Relaxed structures from a DFT study of H2S adsorbed on fluorinated bixbyite In2O3(111), with 10.1 F per nm²

They can include metastable forms and reference structures, such as a clean host or a free molecule. Learned potentials proposed many of the starting structures, and made any amorphous part.

A slab (F18H2In48O63S), relaxed in r2SCAN+rVV10 with the first 40 atoms held:
132
Lattice="14.3236 0 0 -7.1618 12.4046 0 0 0 26" pbc="T T F"
O -0.072 6.263 5
O 1.769 9.211 5
O -1.705 9.331 5
O 3.417 6.011 5.369
O -3.668 6.436 5.37
O 0.243 12.359 5.369
O 10.505 0.03 5.508
O 8.788 2.981 5.468
O 1.933 3.287 5.507
O 5.347 3.3 5.468
O 7.343 6.12 5.468
O 9.039 9.083 5.508
In -0.003 8.268 5.784
In 6.966 1.944 5.857
In 9.152 5.06 5.857
In 5.36 5.396 5.857
In -1.804 5.543 5.966
In 3.259 8.071 5.965
In -1.462 11.191 5.966
In 10.611 2.016 6.104
In 3.6 2.203 6.105
In 1.517 5.307 6.093
In 7.268 8.181 6.105
In -3.327 8.433 6.094
In 1.802 11.065 6.093
In 0.326 2.225 6.333
In -5.4 11.005 6.333
In 5.066 11.575 6.333
O 1.904 0.682 6.372
O 12.775 1.308 6.37
O 6.798 10.41 6.373
O 5.116 0.781 6.595
O 11.085 4.04 6.595
O 5.277 7.579 6.595
O -0.346 4.232 6.854
O 3.665 9.989 6.854
O -3.326 10.585 6.854
O 1.596 7.308 7.069
O -1.633 7.364 7.07
O 0.03 10.133 7.069
O 7.258 2.198 7.915
O 5.416 5.049 7.947
O 8.812 5.155 7.921
O 10.549 1.807 8.21
O 3.444 2.367 8.198
O 7.462 8.19 8.233
O 1.914 4.911 8.364
O -3.922 8.295 8.373
O 1.979 11.602 8.356
O 0.302 2.001 8.503
O -5.614 11.145 8.485
O 5.31 11.676 8.47
In 5.355 1.28 8.749
In 12.576 1.35 8.778
In 10.512 4.044 8.751
In 5.604 7.084 8.804
In 6.862 10.195 8.827
In 2.057 0.856 8.857
In 7.152 4.076 8.956
In 0.02 4.182 8.994
In -3.593 10.313 8.979
In 3.557 10.322 8.975
In 8.733 1.153 9.095
In 1.769 6.975 9.116
In 8.933 6.955 9.143
In -2.055 7.397 9.127
In 0.248 10.471 9.139
In 3.779 4.257 9.171
O -1.955 3.405 9.54
O 5.174 9.048 9.531
O -3.243 12.342 9.521
O -0.274 6.336 9.614
O -1.601 9.483 9.574
O 6.859 0.087 9.657
O 10.8 5.934 9.793
O 3.795 6.462 9.772
O 1.813 9.042 9.751
O 5.524 3.057 9.911
O 8.931 3.252 9.948
O 7.125 5.936 9.917
O 1.733 0.8 10.944
O 12.713 0.932 10.892
O 7.165 10.46 10.969
O 3.702 10.796 11.047
O 3.159 3.667 11.078
O 0.111 4.035 11.142
O -3.848 10.195 11.142
O 9.064 0.845 11.167
O 8.801 7.53 11.233
F 1.748 6.318 11.298
O -1.985 7.483 11.56
F 5.87 7.492 11.645
O 0.118 10.553 11.577
In -1.635 2.965 11.67
In -1.776 9.525 11.742
In 0.06 0.028 11.836
F 5.295 5.149 11.846
In -0.322 6.158 11.815
In 5.346 9.552 11.781
In -3.694 12.312 11.756
In 7.147 0.213 11.854
In 3.778 6.54 11.933
In 1.978 9.604 11.928
O 5.229 0.965 12.032
In 4.922 3.011 12.015
F 7.099 3.584 12.003
In 7.401 5.934 12.009
In 10.557 6.471 11.963
In 10.886 0.202 12.072
In 9.122 2.942 12.067
In 8.778 9.407 12.159
F -2.136 4.978 12.41
In 1.675 3.57 12.486
O 9.251 5.002 12.485
F 0.426 8.102 12.534
O 3.609 8.489 12.523
O 11.009 2.231 12.64
F -0.015 2.001 12.923
F -5.464 11.453 13.013
F 5.523 11.617 12.976
F -2.296 10.983 13.089
F 2.858 2.018 13.196
F 6.993 9.2 13.234
F 2.356 11.334 13.219
F 7.897 1.562 13.345
F 3.074 5.14 13.323
F -4.077 8.257 13.27
F 0.441 5.057 13.461
F 6.759 5.999 13.914
H 6.003 4.622 14.344
H 6.456 2.686 14.518
S 5.322 3.421 14.558

A slab (F18H2In48O63S), relaxed in r2SCAN+rVV10 with the first 40 atoms held:
132
Lattice="14.3236 0 0 -7.1618 12.4046 0 0 0 26" pbc="T T F"
O -0.072 6.263 5
O 1.769 9.211 5
O -1.705 9.331 5
O 3.417 6.011 5.369
O -3.668 6.436 5.37
O 0.243 12.359 5.369
O 10.505 0.03 5.508
O 8.788 2.981 5.468
O 1.933 3.287 5.507
O 5.347 3.3 5.468
O 7.343 6.12 5.468
O 9.039 9.083 5.508
In -0.003 8.268 5.784
In 6.966 1.944 5.857
In 9.152 5.06 5.857
In 5.36 5.396 5.857
In -1.804 5.543 5.966
In 3.259 8.071 5.965
In -1.462 11.191 5.966
In 10.611 2.016 6.104
In 3.6 2.203 6.105
In 1.517 5.307 6.093
In 7.268 8.181 6.105
In -3.327 8.433 6.094
In 1.802 11.065 6.093
In 0.326 2.225 6.333
In -5.4 11.005 6.333
In 5.066 11.575 6.333
O 1.904 0.682 6.372
O 12.775 1.308 6.37
O 6.798 10.41 6.373
O 5.116 0.781 6.595
O 11.085 4.04 6.595
O 5.277 7.579 6.595
O -0.346 4.232 6.854
O 3.665 9.989 6.854
O -3.326 10.585 6.854
O 1.596 7.308 7.069
O -1.633 7.364 7.07
O 0.03 10.133 7.069
O 7.252 2.202 7.916
O 5.411 5.049 7.947
O 8.805 5.152 7.921
O 10.55 1.808 8.21
O 3.441 2.366 8.203
O 7.462 8.189 8.233
O 1.913 4.912 8.367
O -3.925 8.289 8.367
O 1.98 11.606 8.352
O 0.306 2 8.507
O -5.613 11.147 8.488
O 5.312 11.677 8.469
In 5.353 1.285 8.751
In 12.577 1.351 8.779
In 10.508 4.041 8.752
In 5.602 7.085 8.803
In 6.863 10.196 8.829
In 2.058 0.854 8.864
In 7.146 4.074 8.963
In 0.018 4.184 8.992
In -3.589 10.301 8.974
In 3.559 10.324 8.974
In 8.732 1.156 9.094
In 8.927 6.949 9.142
In 1.766 6.98 9.115
In -2.061 7.392 9.124
In 0.252 10.478 9.138
In 3.776 4.259 9.176
O -1.954 3.405 9.539
O 5.178 9.05 9.532
O -3.241 12.329 9.508
O -0.277 6.337 9.607
O -1.592 9.477 9.571
O 6.856 0.094 9.656
O 1.818 9.047 9.748
O 10.794 5.929 9.788
O 3.793 6.466 9.773
O 5.511 3.061 9.922
O 8.926 3.249 9.949
O 7.113 5.935 9.922
O 12.73 0.935 10.891
O 1.768 0.82 10.969
O 7.176 10.468 10.969
O 3.712 10.803 11.043
O 3.167 3.737 11.107
O 0.108 4.049 11.143
O -3.835 10.168 11.136
O 9.072 0.838 11.16
O 8.796 7.528 11.227
F 1.731 6.365 11.307
O -2.004 7.476 11.543
F 5.868 7.497 11.649
O 0.136 10.571 11.56
In -1.633 2.966 11.67
In -1.734 9.506 11.738
In -3.669 12.265 11.726
In 0.079 0.036 11.837
In -0.34 6.166 11.806
In 5.351 9.558 11.782
In 7.142 0.227 11.853
F 5.292 5.16 11.921
In 3.773 6.547 11.925
In 1.986 9.618 11.923
O 5.211 0.967 12.02
In 4.914 3.014 12.037
F 7.089 3.588 11.996
In 7.397 5.934 12.015
In 10.546 6.465 11.961
In 10.893 0.206 12.072
In 9.114 2.936 12.071
In 8.782 9.399 12.159
F -2.146 4.976 12.404
In 1.664 3.619 12.497
O 9.247 4.994 12.476
F 0.369 8.141 12.519
O 3.607 8.497 12.521
O 11.011 2.232 12.635
F -0.003 2.011 12.92
F -5.442 11.448 13.008
F 5.537 11.625 12.973
F -2.267 10.969 13.072
F 6.994 9.207 13.234
F 2.374 11.335 13.223
F 7.894 1.569 13.322
F 2.892 2.177 13.297
F -4.091 8.24 13.277
F 3.02 5.217 13.359
F 0.405 5.088 13.467
F 6.826 6.011 13.938
H 6.133 4.572 14.371
S 5.437 3.384 14.577
H 4.287 4.048 14.791
